Relaxed surfaces of SOF13BC2 (P1)

Miller indices refer to the conventional cell with roughly a = 7.8 Å, b = 6.0 Å, c = 7.9 Å, alpha = 70.9°, beta = 48.0°, gamma = 70.4°. A slab's termination, or an adsorbate's site, needn't be the most stable one. Unless it was free, the lattice is the bulk crystal's, which may come from another functional.

A (101) slab (2 B, 4 C, 26 F, 2 O and 2 S atoms), relaxed in r2SCAN+D4 with the first 16 atoms held:
36
Lattice="6.1166 0 0 -0.0312 6.3838 0 0 0 24.8461" pbc="T T F"
F 5.595 4.282 9.883
F 5.609 2.125 10.034
C 2.123 0.035 10.312
F 2.841 5.334 10.416
F 2.862 1.111 10.505
C 5.617 3.255 10.723
F 1.125 6.376 11.212
F 0.611 3.317 11.448
F 4.561 3.307 11.506
O 5.589 1.282 13.34
F 2.426 4.46 13.398
F 5.479 5.25 13.364
F 2.483 2.182 13.465
B 2.008 3.322 13.904
S 5.78 0.187 14.228
F 1.113 3.335 14.868
F 4.66 0.371 6.035
F 2.08 2.333 6.443
O 3.112 4.45 6.952
F 5.886 5.104 6.981
B 5.013 6.079 7.093
S 2.998 3.124 7.471
F 4.647 0.088 8.287
F 1.847 3.193 8.577
F 1.59 0.083 9.098
F 4.401 0.029 15.042
F 4.214 3.325 15.656
F 2.151 1.182 16.543
F 2.123 5.404 16.589
C 4.757 3.296 16.867
F 5.497 2.206 16.988
F 5.512 4.368 17.036
C 2.249 0.117 17.324
F 3.801 3.283 17.782
F 3.416 0.131 17.949
F 1.271 0.135 18.216

A (112) slab (4 B, 8 C, 52 F, 4 O and 4 S atoms), relaxed in r2SCAN+D4 with the first 34 atoms held:
72
Lattice="8.0335 0 0 -0.161 8.8613 0 0 0 26.9838" pbc="T T F"
F 5.785 0.124 10.893
F 1.601 6.633 10.859
F 5.719 4.498 11.049
F 2.835 0.482 11.314
F 1.854 2.405 11.269
C 1.67 1.101 11.382
F 7.001 2.741 11.711
B 5.836 3.35 11.669
F 2.791 5.076 11.766
C 1.719 5.826 11.902
F 7.009 7.405 11.873
F 0.644 5.052 11.981
F 4.801 2.801 12.263
O 4.63 7.282 12.29
S 5.697 8.222 12.299
F 1.089 0.827 12.536
F 1.807 6.554 13.009
F 6.288 4.88 13.975
F 7.162 1.967 14.446
F 3.151 4.32 14.48
F 3.084 8.694 14.636
F 0.201 4.678 14.901
F 7.253 6.601 14.856
C 7.069 5.297 14.97
F 4.367 6.936 15.299
B 3.202 7.545 15.257
F 0.317 0.41 15.353
C 7.279 1.161 15.489
F 4.536 2.739 15.461
F 6.204 0.387 15.568
O 2.156 2.616 15.878
S 3.223 3.557 15.886
F 2.167 6.997 15.851
F 6.488 5.023 16.123
F 7.002 7.555 6.891
F 3.814 6.689 7.142
F 4.268 2.346 7.195
F 0.16 4.811 7.459
F 1.038 7.662 7.835
B 7.788 7.405 7.929
F 5.383 0.754 8.14
F 1.385 2.939 8.085
F 5.14 5.27 8.088
F 3.228 0.752 8.221
C 4.308 1.516 8.221
C 4.069 6.029 8.255
F 3.032 5.249 8.554
O 7.092 3.045 8.705
S 0.24 3.835 8.743
F 7.286 7.017 9.082
F 4.271 6.879 9.246
F 4.338 2.218 9.353
F 0.891 0.686 10.391
F 7.367 1.888 16.6
F 3.747 0.173 17.59
F 0.377 8.345 18.021
F 4.551 6.095 18.133
F 0.637 4.04 18.22
F 4.748 1.929 18.36
F 5.72 0.003 18.464
C 4.562 0.631 18.535
B 0.69 2.868 18.8
F 1.825 2.203 18.854
F 1.868 6.92 19.084
F 5.735 4.63 19.193
C 4.633 5.356 19.228
F 3.58 4.547 19.29
F 7.66 2.357 19.379
S 0.641 7.855 19.519
F 4.015 0.417 19.722
O 7.605 6.976 19.849
F 4.642 6.141 20.293

A (1-10) slab (3 B, 6 C, 39 F, 3 O and 3 S atoms), relaxed in r2SCAN+D4 with the first 18 atoms held:
54
Lattice="7.7625 0 0 -0.5971 8.8426 0 0 0 23.4039" pbc="T T F"
F 2.667 3.891 10.52
F 2.2 8.068 10.545
F 6.093 1.367 10.572
F 6.216 5.98 10.706
F 5.565 3.277 11.431
F 1.144 5.397 11.407
F 4.835 7.469 11.44
F 1.595 0.929 11.454
B 1.685 8.665 11.598
C 5.68 1.98 11.666
C 5.892 6.73 11.738
S 2.516 4.724 11.882
F 4.491 1.497 12.022
F 6.904 7.526 12.061
F 6.543 1.775 12.643
F 5.607 5.954 12.776
F 1.877 8.147 12.79
O 2.163 3.777 12.884
F 4.162 1.795 6.801
F 0.043 3.838 6.791
F 3.535 5.774 6.83
F 1.19 0.288 7.107
F 6.832 1.054 7.681
F 2.689 3.083 7.713
F 6.607 5.522 7.741
F 3.27 7.735 7.694
C 3.809 2.407 7.913
B 7.326 4.434 7.86
C 3.127 6.439 7.897
F 1.842 6.167 8.12
F 4.77 3.248 8.284
S 0.413 0.647 8.461
F 3.619 1.516 8.875
F -0.197 3.921 9.047
F 3.837 6.071 8.95
O -0.467 8.248 9.097
F 4.85 3.574 14.251
F 0.48 5.89 14.284
F 4.771 8.273 14.257
F 1.071 1.527 14.503
F 3.698 5.344 15.096
F -0.152 3.164 15.206
F 3.798 0.803 15.277
B 4.374 4.238 15.284
C 0.031 6.374 15.43
F -0.025 7.695 15.359
C 0.83 2.331 15.519
S 5.315 0.369 15.561
F 6.57 5.902 15.656
F 1.918 3.031 15.813
F 0.829 6.012 16.413
F 4.593 3.782 16.495
F 0.477 1.617 16.577
O 4.683 8.336 16.68

A (1-11) slab (3 B, 6 C, 39 F, 3 O and 3 S atoms), relaxed in r2SCAN+D4 with the first 23 atoms held:
54
Lattice="6.3839 0 0 3.2117 10.9303 0 0 0 25.4495" pbc="T T F"
F 6.397 8.916 10.46
F 3.185 5.079 10.606
B 3.183 2.276 10.671
F 6.264 4.861 11.187
F 4.319 2.313 11.33
F 2.041 2.389 11.303
C 6.34 9.294 11.719
F 6.397 10.618 11.803
F 5.21 8.871 12.263
F 9.453 10.9 12.309
F 7.367 8.777 12.382
S 6.413 5.48 12.659
F 3.17 7.037 13.023
F 5.094 4.742 13.186
O 7.51 4.8 13.26
C 6.279 0.206 13.608
F 0.968 0.918 13.899
F 5.191 0.864 13.97
F 3.156 2.887 14.12
B 3.153 7.177 14.331
F 3.155 9.98 14.266
F 4.289 7.214 14.99
F 8.395 7.29 14.963
F 6.385 4.317 6.692
F 6.274 0.941 7.735
C 6.36 4.47 8.003
F 6.368 5.758 8.302
F 5.265 3.908 8.496
F 7.426 3.886 8.537
F 3.142 5.996 8.645
S 6.447 0.767 9.316
F 3.197 2.147 9.364
F 8.331 10.806 9.449
O 4.361 10.795 9.501
C 3.154 6.234 9.945
F 2.062 6.897 10.284
F 4.223 6.943 10.256
F 6.222 9.712 14.996
C 3.069 3.273 15.376
F 3.226 4.589 15.458
F 1.889 2.942 15.869
F 6.17 5.046 15.981
F 4.022 2.681 16.088
S 6.386 10.054 16.548
F 6.468 0.995 16.694
O 7.779 9.892 16.828
F 5.7 8.705 17.016
C 6.213 5.195 17.296
F 7.278 5.907 17.623
F 5.119 5.814 17.707
B 6.085 0.556 17.875
F 6.286 4.003 17.871
F 5.101 1.151 18.511
F 3.619 10.552 18.473

A (010) slab (2 B, 4 C, 26 F, 2 O and 2 S atoms), relaxed in r2SCAN+D4 with the first 12 atoms held:
36
Lattice="6.3839 0 0 -3.1423 7.0533 0 0 0 25.2479" pbc="T T F"
F -0.172 0.518 10.892
F 4.289 3.029 11.271
F 2.011 3.108 11.288
C 6.249 0.046 12.125
F 3.155 5.769 12.088
F -0.15 5.281 12.471
F 0.938 0.503 12.743
F 5.161 0.42 12.777
F 3.126 2.072 13.954
F -1.32 4.142 14.118
S 0 5.046 14.051
O 1.096 4.154 14.211
F -0.108 3.787 7.489
F 0.058 6.95 8.183
F 5.1 1.991 8.382
O 1.131 1.958 8.48
S 0.035 2.824 8.757
C -0.029 6.572 9.435
F 3.172 3.979 9.537
F -1.169 5.928 9.638
F 0.985 5.765 9.73
F 3.164 0.575 10.242
B 3.155 3.367 10.696
F 3.124 6.214 15.14
C 3.046 1.793 15.235
F 1.883 1.215 15.501
F 4.028 0.968 15.576
F 3.153 2.904 15.955
B 3.129 5.679 16.34
F -0.245 2.931 16.629
F -2.109 5.399 16.919
F 1.997 5.445 16.961
F -0.22 1.068 17.729
C -0.1 2.392 17.826
F 1.095 2.684 18.306
F -1.034 2.851 18.638

A (111) slab (3 B, 6 C, 39 F, 3 O and 3 S atoms), relaxed in r2SCAN+D4 with the first 18 atoms held:
54
Lattice="6.3839 0 0 -3.1124 7.406 0 0 0 28.8832" pbc="T T F"
F 3.285 7.265 12.201
F -2.129 5.344 12.357
F 2.098 5.476 12.432
C 3.228 6.078 12.767
F 3.121 3.058 13.706
F 0.043 3.665 13.833
F 1.951 1.064 13.893
O 4.367 1.001 13.962
F 3.284 6.197 14.088
F -0.043 5.74 14.444
S 3.271 1.698 14.542
C -0.005 4.492 14.876
F -1.094 4.234 15.581
F 1.068 4.313 15.623
F 0.028 1.575 16.136
B 0.011 0.304 16.474
F -1.966 7.065 16.61
F 2.14 7.103 16.682
F 0.089 2.819 6.714
F 1.009 0.869 6.805
F 5.239 1.052 6.871
C -0.002 1.61 7.23
F 3.146 5.975 8.226
F 0.072 6.584 8.387
F 1.991 3.986 8.517
F 0.048 1.684 8.56
O 4.409 3.939 8.565
F 3.116 1.236 9.047
S 3.313 4.657 9.12
C 0.027 7.38 9.439
F -1.069 7.119 10.143
F 1.094 7.175 10.199
F 0.053 4.438 10.737
B 0.028 3.158 11.031
F 1.159 2.502 11.165
F 5.266 2.552 11.234
F 3.239 4.447 17.657
F 4.241 2.538 17.774
F 2.082 2.634 17.857
C 3.204 3.248 18.194
F 3.162 0.2 19.087
F 0.038 0.779 19.267
F -1.137 5.631 19.339
F 3.262 3.345 19.523
O 1.269 5.579 19.594
F -0.053 2.857 19.868
S 0.133 6.317 20.029
C -0.011 1.612 20.3
F 5.287 1.352 21.015
F 1.065 1.438 21.051
F 3.345 6.134 21.718
F 4.544 4.221 21.947
B 3.384 4.838 21.934
F 2.283 4.18 22.205

A (011) slab (3 B, 6 C, 39 F, 3 O and 3 S atoms), relaxed in r2SCAN+D4 with the first 18 atoms held:
54
Lattice="7.7216 0 0 -3.0192 7.5124 0 0 0 26.3531" pbc="T T F"
F -0.382 1.051 11.211
F 2.27 2.451 11.202
F 2.021 4.707 11.334
F 4.885 6.315 11.287
B 1.767 3.509 11.8
S 4.61 7.48 12.354
F 1.021 3.351 12.869
O 3.348 7.183 12.941
F 5.667 2.583 13.175
F 3.233 0.933 13.41
F 3.986 3.915 13.465
F 0.62 6.328 13.532
F -1.716 4.661 13.657
C 5.221 3.617 13.865
C 0.342 7.411 14.226
F -0.794 7.231 14.889
F 4.332 0.147 15.097
F 5.202 3.319 15.151
F 2.822 2.583 6.853
F 2.484 4.88 6.92
F 4.716 6.9 6.931
F 5.731 0.465 6.974
B 3.619 7.238 7.566
S 2.559 3.669 7.988
O 1.224 3.463 8.435
F 0.444 6.46 8.669
F 3.439 6.848 8.811
F 5.77 4.732 8.95
F 1.841 0.302 9.124
F 6.217 2.626 9.101
F 3.888 0.964 9.321
C 0.049 7.444 9.457
C 5.953 3.723 9.784
F 4.855 3.538 10.504
F -0.761 4.003 10.601
F 0.059 7.036 10.716
F 4.352 6.13 15.608
F 7.156 0.882 15.701
F 2.228 2.485 15.711
F 1.627 4.724 15.664
B 3.869 7.208 16.186
S 2.174 3.696 16.762
F 3.128 7.078 17.264
O 1.08 3.419 17.628
F 0.151 6.418 17.593
F 1.38 0.108 17.786
F 5.621 4.633 17.901
F 5.844 2.489 18.064
F 3.317 0.975 18.197
C -0.428 7.382 18.283
C 5.614 3.602 18.736
F 4.42 3.527 19.316
F -0.54 7.022 19.548
F -1.183 3.773 19.661

A (001) slab (2 B, 4 C, 26 F, 2 O and 2 S atoms), relaxed in r2SCAN+D4 with the first 13 atoms held:
36
Lattice="6.1166 0 0 -2.6567 7.2502 0 0 0 25.6156" pbc="T T F"
F 3.286 4.06 11.031
F -0.753 6.313 11.201
F 1.414 6.369 11.185
F 2.938 0.948 11.379
B 2.811 4.156 12.249
F 0.184 0.921 12.559
F 1.917 3.292 12.677
F 5.018 2.602 13.007
F 3.229 5.104 13.057
C 5.551 1.482 13.492
F 4.585 0.653 13.842
F 0.166 5.475 13.755
F 0.174 1.773 14.547
F 3.476 6.339 6.84
F 2.326 4.963 8.046
C 3.428 5.692 7.993
F 0.43 2.562 8.065
F -1.631 4.909 8.107
F 3.419 6.573 8.987
F 0.295 7.129 9.497
F 5.022 1.962 9.708
S 0.42 2.485 9.661
O 0.382 3.829 10.127
C 0.304 6.996 10.814
S 0.327 5.474 15.345
F 2.843 2.726 15.426
F -0.93 4.496 15.552
O -0.099 6.759 15.782
F 2.973 6.773 16.556
C 2.898 2.625 16.742
F 4 1.964 17.087
F 1.836 1.992 17.193
F 2.944 3.839 17.277
B 2.641 6.904 17.82
F 1.604 6.25 18.293
F -0.106 0.412 18.616

A (110) slab (3 B, 6 C, 39 F, 3 O and 3 S atoms), relaxed in r2SCAN+D4 with the first 18 atoms held:
54
Lattice="7.7625 0 0 3.0279 7.441 0 0 0 26.4792" pbc="T T F"
F 8.523 4.933 11.221
F 3.55 1.08 11.413
F 6.921 3.484 11.362
F 5.969 6.451 11.404
F 1.211 2.865 11.646
C 8.11 3.844 11.843
C 3.226 0.054 12.172
F 2.169 0.358 12.908
F 7.266 7.178 12.97
F 7.996 4.089 13.137
F 7.297 1.257 13.501
O 4.594 2.64 13.649
F 10.002 6.454 13.597
F 5.098 5.004 13.744
B 6.782 0.209 14.106
S 4.947 3.649 14.588
F 6.094 0.362 15.211
F 3.574 4.129 15.258
F 8.679 2.739 6.892
F 9.367 4.784 6.868
F 6.193 6.587 6.954
F 3.909 1.169 7.071
C 8.949 3.798 7.637
C 3.492 0.129 7.773
F 7.864 4.168 8.295
F 2.425 0.484 8.485
F 2.139 3.48 8.512
F 7.475 7.171 8.594
F 5.189 4.917 9.159
O 10.306 6.394 9.211
F 7.517 1.361 9.265
F 4.741 2.71 9.46
B 4.616 3.957 9.846
S 7.613 0.004 10.108
F 6.273 0.333 10.929
F 3.934 4.245 10.933
F 2.87 1.176 15.67
F 8.111 2.828 15.864
F 4.267 7.207 15.858
F 8.709 4.896 16.023
F 6.311 6.536 16.075
C 2.451 0.095 16.298
C 8.376 3.82 16.699
F 7.308 4.066 17.444
F 1.619 3.455 17.495
F 2.385 0.336 17.601
F 4.534 2.718 17.706
F 7.171 1.041 17.935
F 4.375 4.968 18.004
B 4.176 3.743 18.441
O 9.192 6.374 18.583
S 10.056 7.386 19.089
F 3.65 3.555 19.628
F 6.109 0.904 19.989

A (102) slab (3 B, 6 C, 39 F, 3 O and 3 S atoms), relaxed in r2SCAN+D4 with the first 23 atoms held:
54
Lattice="6.1166 0 0 -2.6879 11.5444 0 0 0 25.0205" pbc="T T F"
F -0.174 0.934 10.417
F -0.94 9.814 10.493
F 4.585 5.666 10.936
F 0.174 6.989 10.987
F 2.921 8.091 11.174
B 5.468 1.624 11.424
F -0.231 2.849 11.652
F 2.823 3.519 12.071
F 4.573 1.089 12.226
F 2.907 9.954 12.271
C 2.929 8.632 12.382
F 1.558 0.656 12.856
F 4.04 8.272 13.015
F 1.873 8.231 13.056
F 0.153 10.519 13.306
O 2.901 5.524 13.421
S 3.092 4.118 13.531
C -0.596 11.472 13.836
F -0.205 6.194 14.033
F 1.716 3.531 14.11
F 2.831 0.705 14.604
F -1.563 10.927 14.553
F 5.578 1.807 14.791
F 3.463 7.667 6.845
F 3.058 2.534 7.56
B 2.849 8.108 7.914
F 3.008 4.554 8.327
F 3.091 9.32 8.362
F 0.126 9.745 8.433
F 1.971 7.351 8.533
C 3.006 3.269 8.655
F -1.083 6.918 9.229
F 1.912 2.989 9.335
F 4.076 3.02 9.406
F 0.197 5.244 9.712
O 2.977 0.221 9.755
S 0.441 10.357 9.881
C -0.556 6.198 10.219
B -0.625 6.829 15.098
F -0.261 8.072 15.323
F 2.864 8.45 15.724
C 5.59 2.257 16.034
F -0.348 3.572 16.024
F -1.406 6.217 15.963
O 1.963 10.624 16.275
F 1.616 5.92 16.422
F 4.44 1.983 16.623
F 0.465 1.685 16.702
S 2.76 9.59 16.839
F 2.568 4.107 17.109
C 1.999 5.236 17.496
F 1.773 8.72 17.757
F 0.943 4.969 18.246
F 2.862 5.954 18.192

A (1-21) slab (5 B, 10 C, 65 F, 5 O and 5 S atoms), relaxed in r2SCAN+D4 with the first 37 atoms held:
90
Lattice="6.3839 0 0 0.0693 17.3502 0 0 0 27.1221" pbc="T T F"
F 6.234 8.297 11.411
F 6.212 3.279 11.476
F 6.367 12.414 11.555
B 6.365 16.563 12.667
C 6.249 3.236 12.795
C 6.31 12.518 12.866
S 6.383 8.591 12.981
F 6.298 1.966 13.195
F 0.938 3.87 13.23
F 6.367 13.794 13.227
F 5.161 3.803 13.288
F 5.064 7.758 13.34
F 5.18 11.99 13.308
F 1.117 16.46 13.319
F 5.222 16.54 13.309
O 1.096 7.8 13.424
F 0.953 11.873 13.405
F 2.992 1.631 13.717
F 3.14 10.036 13.665
F 3.039 13.963 13.781
F 3.126 5.748 13.861
B 3.123 9.898 14.973
C 3.077 13.921 15.101
C 3.069 5.852 15.172
S 3.142 1.925 15.286
F 3.125 7.129 15.533
F 3.125 12.651 15.501
F 4.15 14.555 15.536
F 1.822 1.093 15.646
F 1.939 5.324 15.614
F 4.259 9.794 15.624
F 1.981 9.875 15.614
F 1.989 14.487 15.594
O 4.238 1.134 15.73
F 4.095 5.207 15.711
F 6.283 3.37 15.97
F 6.182 7.298 16.087
F 6.246 5.136 7.047
S 0.049 4.958 8.623
O 1.14 4.059 8.794
F 5.105 4.068 8.762
F 3.204 1.881 9.132
F 3.15 6.401 9.204
F 3.102 9.617 9.217
F 3.073 15.858 9.505
C 3.104 1.861 10.442
B 3.135 6.017 10.461
C 3.116 9.809 10.522
F 1.965 1.286 10.8
F 3.138 3.098 10.923
F 2.016 10.443 10.893
F 4.176 10.518 10.861
F 4.119 1.173 10.956
F 1.913 14.463 10.96
O 4.328 14.455 11.027
S 3.236 15.37 11.019
F 4.269 5.788 11.084
F 1.993 5.877 11.092
F 3.164 8.628 11.14
F 6.38 16.71 11.362
F 6.225 12.279 16.025
F 6.346 16.381 16.234
B 6.256 3.254 17.279
C 6.336 7.234 17.399
C 6.253 16.557 17.535
S 6.303 12.59 17.597
F 1.212 7.473 17.713
F 6.301 0.495 17.832
F 6.008 6.01 17.817
F 1.003 3.188 17.944
F 5.109 3.218 17.913
F 5.015 11.699 17.916
F 5.551 8.116 17.985
F 5.081 16.115 17.965
O 1.037 11.858 18.086
F 0.837 15.886 18.145
F 3.101 14.031 18.223
F 2.888 0.733 18.436
F 3.038 9.641 18.419
B 3.146 13.861 19.526
C 3.038 0.609 19.743
C 2.804 9.743 19.713
F 1.529 9.501 19.963
F 4.223 1.069 20.101
F 3.11 10.969 20.126
F 4.31 13.7 20.113
F 3.019 16.672 20.075
F 2.043 13.878 20.231
F 2.088 1.282 20.366
F 3.554 8.868 20.368
